Relaxed structures: P42/mnm MgF2(100) on P21/m PbTi3O7(100)

6 cells of MgF2(100) on 2 of PbTi3O7(100), with [01-2] along [010]; the film is strained by +2.6% and −4.4% in the plane and +1.8% along its normal. The learned potential PET-MAD placed the film on the substrate, for up to three pairs of terminations. DFT then relaxed up to 6 Å on each side of the interface, with the rest of the substrate held and the rest of the film rigid, and the same atoms of each slab alone.

The interface (96 F, 48 Mg, 84 O, 12 Pb and 36 Ti atoms), relaxed in r2SCAN+rVV10:
276
Lattice="7.6159 0 0 0 10.7219 0 0 0 53.76" pbc="T T F"
Pb 2.676 4.617 7.427
Pb 6.484 4.617 7.427
O 1.058 6.358 7.772
O 4.866 6.358 7.772
O 0.904 3.631 8.429
O 4.712 3.631 8.429
O 0.967 9.135 8.865
O 4.775 9.135 8.865
O 2.85 0.628 8.992
O 6.658 0.628 8.992
Ti 2.87 9.646 9.233
Ti 6.678 9.646 9.233
Ti 0.983 7.157 9.32
Ti 4.791 7.157 9.32
O 2.878 7.548 9.686
O 6.686 7.548 9.686
Ti 0.921 3.531 10.253
Ti 4.729 3.531 10.253
O 0.952 5.494 10.311
O 4.76 5.494 10.311
O 2.834 3.2 10.397
O 6.642 3.2 10.397
O 0.935 1.581 10.748
O 4.743 1.581 10.748
Ti 2.84 1.295 10.889
Ti 6.648 1.295 10.889
O 2.861 9.925 11.072
O 6.669 9.925 11.072
O 0.963 7.807 11.619
O 4.771 7.807 11.619
Ti 2.865 8.136 11.934
Ti 6.673 8.136 11.934
O 0.942 3.971 12.278
O 4.75 3.971 12.278
Ti 0.963 5.779 12.251
Ti 4.771 5.779 12.251
O 2.862 6.202 12.268
O 6.67 6.202 12.268
O 2.846 1.447 12.75
O 6.654 1.447 12.75
O 2.856 8.655 13.611
O 6.664 8.655 13.611
Pb 0.952 0.259 13.854
Pb 4.76 0.259 13.854
Pb 2.856 3.487 13.944
Pb 6.664 3.487 13.944
O 0.952 5.813 14.187
O 4.76 5.813 14.187
O 0.952 2.308 14.983
O 4.76 2.308 14.983
Ti 2.856 8.668 15.549
Ti 6.664 8.668 15.549
O 2.856 10.488 15.524
O 6.664 10.488 15.524
O 0.952 8.257 15.57
O 4.76 8.257 15.57
Ti 0.952 6.254 15.902
Ti 4.76 6.254 15.902
O 2.856 6.673 16.223
O 6.664 6.673 16.223
O 0.952 4.526 16.725
O 4.76 4.526 16.725
Ti 0.952 2.537 16.823
Ti 4.76 2.537 16.823
O 2.856 2.223 16.987
O 6.664 2.223 16.987
O 0.952 0.587 17.329
O 4.76 0.587 17.329
Ti 2.856 0.273 17.492
Ti 6.664 0.273 17.492
O 2.856 9.005 17.591
O 6.664 9.005 17.591
O 0.952 6.858 18.092
O 4.76 6.858 18.092
Ti 2.856 7.278 18.414
Ti 6.664 7.278 18.414
O 2.856 5.274 18.746
O 6.664 5.274 18.746
O 0.952 3.043 18.791
O 4.76 3.043 18.791
Ti 0.952 4.864 18.767
Ti 4.76 4.864 18.767
O 2.856 0.502 19.332
O 6.664 0.502 19.332
O 2.856 7.719 20.128
O 6.664 7.719 20.128
Pb 0.952 10.045 20.371
Pb 4.76 10.045 20.371
Pb 2.856 2.55 20.462
Pb 6.664 2.55 20.462
O 0.952 4.876 20.705
O 4.76 4.876 20.705
O 4.756 1.399 21.495
O 0.962 1.375 21.572
O 6.709 9.539 22.017
O 2.826 9.555 22.025
O 0.95 7.294 22.057
O 4.756 7.341 22.078
Ti 2.829 7.746 22.073
Ti 6.687 7.721 22.073
Ti 0.945 5.317 22.42
Ti 4.759 5.407 22.373
O 2.852 5.717 22.716
O 6.658 5.714 22.701
O 4.745 3.604 23.195
O 0.942 3.595 23.328
Ti 0.965 1.613 23.414
Ti 4.763 1.556 23.353
O 2.858 1.276 23.521
O 6.674 1.268 23.481
O 4.766 10.364 23.705
Ti 2.903 10.064 24.009
Ti 6.652 10.079 23.952
O 0.969 10.36 23.973
O 6.729 8.037 24.059
O 2.782 8.058 24.052
O 0.93 5.92 24.592
O 4.76 5.976 24.598
Ti 2.859 6.308 24.926
Ti 4.737 3.863 25.035
Ti 6.666 6.342 25
O 4.78 2.153 25.272
Ti 0.92 3.868 25.323
O 0.905 2.16 25.387
O 2.873 4.341 25.403
O 6.588 4.381 25.4
O 3.093 10.107 25.818
O 6.505 10.111 25.753
Pb 0.949 8.834 26.195
O 2.771 6.858 26.559
O 6.88 6.974 26.643
Pb 4.85 9.63 27.055
F 0.742 4.372 27.358
F 5.356 1.2 28.067
F 2.845 2.724 28.105
F 0.346 10.368 28.14
F 4.883 6.099 28.211
F 2.364 8.642 28.319
Mg 3.232 6.979 28.425
Mg 6.714 6.462 28.55
Mg 1.947 4.241 28.8
Mg 7.024 1.057 28.999
Mg 4.477 2.66 29.014
F 1.543 6.156 29.288
Mg 1.914 10.17 29.265
F 6.622 8.038 29.617
F 6.352 2.784 29.703
F 3.745 4.427 29.733
F 3.723 10.303 29.719
F 1.185 1.132 29.882
F 6.387 5.386 30.285
F 3.673 7.172 30.359
F 6.32 0.044 30.482
F 1.207 3.65 30.465
F 1.262 9.03 30.646
F 3.815 1.943 30.656
Mg 4.524 5.555 31.179
Mg 6.98 9.024 31.246
Mg 4.499 0.172 31.339
Mg 7.022 3.785 31.284
Mg 1.941 7.29 31.301
Mg 1.96 2.017 31.397
F 5.226 3.917 32.127
F 2.684 5.639 32.112
F 0.144 7.376 32.12
F 5.195 9.211 32.129
F 2.667 0.321 32.185
F 0.125 2.137 32.182
F 5.231 6.574 32.724
F 5.223 1.194 32.823
F 0.145 4.781 32.786
F 2.683 8.32 32.806
F 0.108 10.112 32.794
F 2.672 3 32.857
Mg 7.022 1.063 33.653
Mg 4.483 2.85 33.653
Mg 1.944 4.637 33.653
Mg 7.022 6.424 33.653
Mg 4.483 8.211 33.653
Mg 1.944 9.998 33.653
F 1.197 0.91 34.525
F 6.274 2.697 34.525
F 3.735 4.484 34.525
F 1.197 6.271 34.525
F 6.274 8.057 34.525
F 3.735 9.845 34.525
F 6.272 0.013 35.111
F 3.733 1.8 35.111
F 1.195 3.587 35.111
F 6.272 5.374 35.111
F 3.733 7.161 35.111
F 1.195 8.948 35.111
Mg 4.482 0.17 35.985
Mg 1.943 1.957 35.985
Mg 7.02 3.744 35.985
Mg 4.482 5.531 35.985
Mg 1.943 7.318 35.985
Mg 7.02 9.105 35.985
F 2.693 0.327 36.865
F 0.155 2.114 36.865
F 5.232 3.901 36.865
F 2.693 5.688 36.865
F 0.155 7.475 36.865
F 5.232 9.261 36.865
F 5.232 1.219 37.442
F 2.693 3.006 37.442
F 0.155 4.793 37.442
F 5.232 6.58 37.442
F 2.693 8.367 37.442
F 0.155 10.153 37.442
Mg 7.022 1.063 38.321
Mg 4.483 2.85 38.321
Mg 1.944 4.637 38.321
Mg 7.022 6.424 38.321
Mg 4.483 8.211 38.321
Mg 1.944 9.998 38.321
F 1.197 0.91 39.192
F 6.274 2.697 39.192
F 3.735 4.484 39.192
F 1.197 6.271 39.192
F 6.274 8.057 39.192
F 3.735 9.845 39.192
F 6.272 0.013 39.778
F 3.733 1.8 39.778
F 1.195 3.587 39.778
F 6.272 5.374 39.778
F 3.733 7.161 39.778
F 1.195 8.948 39.778
Mg 4.482 0.17 40.652
Mg 1.943 1.957 40.652
Mg 7.02 3.744 40.652
Mg 4.482 5.531 40.652
Mg 1.943 7.318 40.652
Mg 7.02 9.105 40.652
F 2.682 0.312 41.521
F 0.143 2.099 41.521
F 5.22 3.886 41.521
F 2.682 5.673 41.521
F 0.143 7.46 41.521
F 5.22 9.247 41.521
F 5.217 1.2 42.146
F 2.678 2.987 42.146
F 0.14 4.774 42.146
F 5.217 6.561 42.146
F 2.678 8.348 42.146
F 0.14 10.135 42.146
Mg 7.021 1.064 43.004
Mg 4.483 2.851 43.004
Mg 1.944 4.638 43.004
Mg 7.021 6.425 43.004
Mg 4.483 8.212 43.004
Mg 1.944 9.999 43.004
F 1.223 0.948 43.849
F 6.301 2.735 43.849
F 3.762 4.522 43.849
F 1.223 6.309 43.849
F 6.301 8.096 43.849
F 3.762 9.883 43.849
F 6.334 0.098 44.56
F 3.796 1.885 44.56
F 1.257 3.672 44.56
F 6.334 5.459 44.56
F 3.796 7.246 44.56
F 1.257 9.033 44.56
Mg 4.447 0.12 45.384
Mg 1.908 1.907 45.384
Mg 6.985 3.694 45.384
Mg 4.447 5.481 45.384
Mg 1.908 7.268 45.384
Mg 6.985 9.055 45.384
F 2.81 0.491 46.32
F 0.271 2.278 46.32
F 5.348 4.065 46.32
F 2.81 5.852 46.32
F 0.271 7.639 46.32
F 5.348 9.426 46.32

The strained slab of P42/mnm MgF2(100) alone (96 F and 48 Mg atoms), relaxed in r2SCAN+rVV10:
144
Lattice="7.6159 0 0 0 10.7219 0 0 0 32" pbc="T T F"
F 5.344 1.382 6.848
F 2.805 3.169 6.848
F 0.267 4.956 6.848
F 5.344 6.743 6.848
F 2.805 8.53 6.848
F 0.267 10.317 6.848
Mg 6.986 1.018 7.769
Mg 4.448 2.805 7.769
Mg 1.909 4.592 7.769
Mg 6.986 6.379 7.769
Mg 4.448 8.166 7.769
Mg 1.909 9.953 7.769
F 1.257 0.997 8.595
F 6.334 2.784 8.595
F 3.795 4.571 8.595
F 1.257 6.358 8.595
F 6.334 8.145 8.595
F 3.795 9.932 8.595
F 6.305 0.064 9.309
F 3.766 1.85 9.309
F 1.228 3.637 9.309
F 6.305 5.424 9.309
F 3.766 7.211 9.309
F 1.227 8.998 9.309
Mg 4.485 0.179 10.144
Mg 1.947 1.966 10.144
Mg 7.024 3.753 10.144
Mg 4.485 5.54 10.144
Mg 1.947 7.327 10.144
Mg 7.024 9.114 10.144
F 2.682 0.316 11.007
F 0.143 2.103 11.008
F 5.22 3.89 11.007
F 2.682 5.677 11.007
F 0.143 7.464 11.008
F 5.22 9.251 11.007
F 5.221 1.211 11.635
F 2.682 2.998 11.635
F 0.144 4.785 11.635
F 5.221 6.572 11.635
F 2.682 8.359 11.635
F 0.144 10.146 11.635
Mg 7.022 1.069 12.502
Mg 4.483 2.856 12.502
Mg 1.944 4.643 12.502
Mg 7.022 6.43 12.502
Mg 4.483 8.217 12.502
Mg 1.944 10.004 12.502
F 1.197 0.916 13.374
F 6.274 2.703 13.374
F 3.735 4.49 13.374
F 1.197 6.277 13.374
F 6.274 8.064 13.374
F 3.735 9.851 13.374
F 6.272 0.02 13.959
F 3.733 1.807 13.959
F 1.195 3.594 13.959
F 6.272 5.381 13.959
F 3.733 7.168 13.959
F 1.195 8.955 13.959
Mg 4.482 0.176 14.834
Mg 1.943 1.963 14.834
Mg 7.02 3.75 14.834
Mg 4.482 5.537 14.834
Mg 1.943 7.324 14.834
Mg 7.02 9.111 14.834
F 2.693 0.333 15.713
F 0.155 2.12 15.713
F 5.232 3.907 15.713
F 2.693 5.694 15.713
F 0.155 7.481 15.713
F 5.232 9.268 15.713
F 5.232 1.225 16.291
F 2.693 3.012 16.291
F 0.155 4.799 16.291
F 5.232 6.586 16.291
F 2.693 8.373 16.291
F 0.155 10.16 16.291
Mg 7.022 1.069 17.169
Mg 4.483 2.856 17.169
Mg 1.944 4.643 17.169
Mg 7.022 6.43 17.169
Mg 4.483 8.217 17.169
Mg 1.944 10.004 17.169
F 1.197 0.916 18.041
F 6.274 2.703 18.041
F 3.735 4.49 18.041
F 1.197 6.277 18.041
F 6.274 8.064 18.041
F 3.735 9.851 18.041
F 6.272 0.02 18.627
F 3.733 1.807 18.627
F 1.195 3.594 18.627
F 6.272 5.381 18.627
F 3.733 7.168 18.627
F 1.195 8.955 18.627
Mg 4.482 0.176 19.501
Mg 1.943 1.963 19.501
Mg 7.02 3.75 19.501
Mg 4.482 5.537 19.501
Mg 1.943 7.324 19.501
Mg 7.02 9.111 19.501
F 2.682 0.318 20.369
F 0.143 2.105 20.369
F 5.22 3.892 20.369
F 2.682 5.679 20.369
F 0.143 7.466 20.369
F 5.22 9.253 20.369
F 5.217 1.206 20.995
F 2.678 2.993 20.995
F 0.14 4.78 20.995
F 5.217 6.567 20.995
F 2.678 8.354 20.995
F 0.14 10.141 20.995
Mg 7.021 1.07 21.852
Mg 4.483 2.857 21.852
Mg 1.944 4.644 21.852
Mg 7.021 6.431 21.852
Mg 4.483 8.218 21.852
Mg 1.944 10.005 21.852
F 1.223 0.954 22.697
F 6.301 2.741 22.697
F 3.762 4.528 22.697
F 1.223 6.315 22.697
F 6.301 8.102 22.697
F 3.762 9.889 22.697
F 6.334 0.105 23.409
F 3.796 1.891 23.409
F 1.257 3.678 23.409
F 6.334 5.465 23.409
F 3.796 7.252 23.409
F 1.257 9.039 23.409
Mg 4.447 0.126 24.233
Mg 1.908 1.913 24.233
Mg 6.985 3.7 24.233
Mg 4.447 5.487 24.233
Mg 1.908 7.274 24.233
Mg 6.985 9.061 24.233
F 2.81 0.497 25.169
F 0.271 2.284 25.169
F 5.348 4.071 25.169
F 2.81 5.858 25.169
F 0.271 7.645 25.169
F 5.348 9.432 25.169
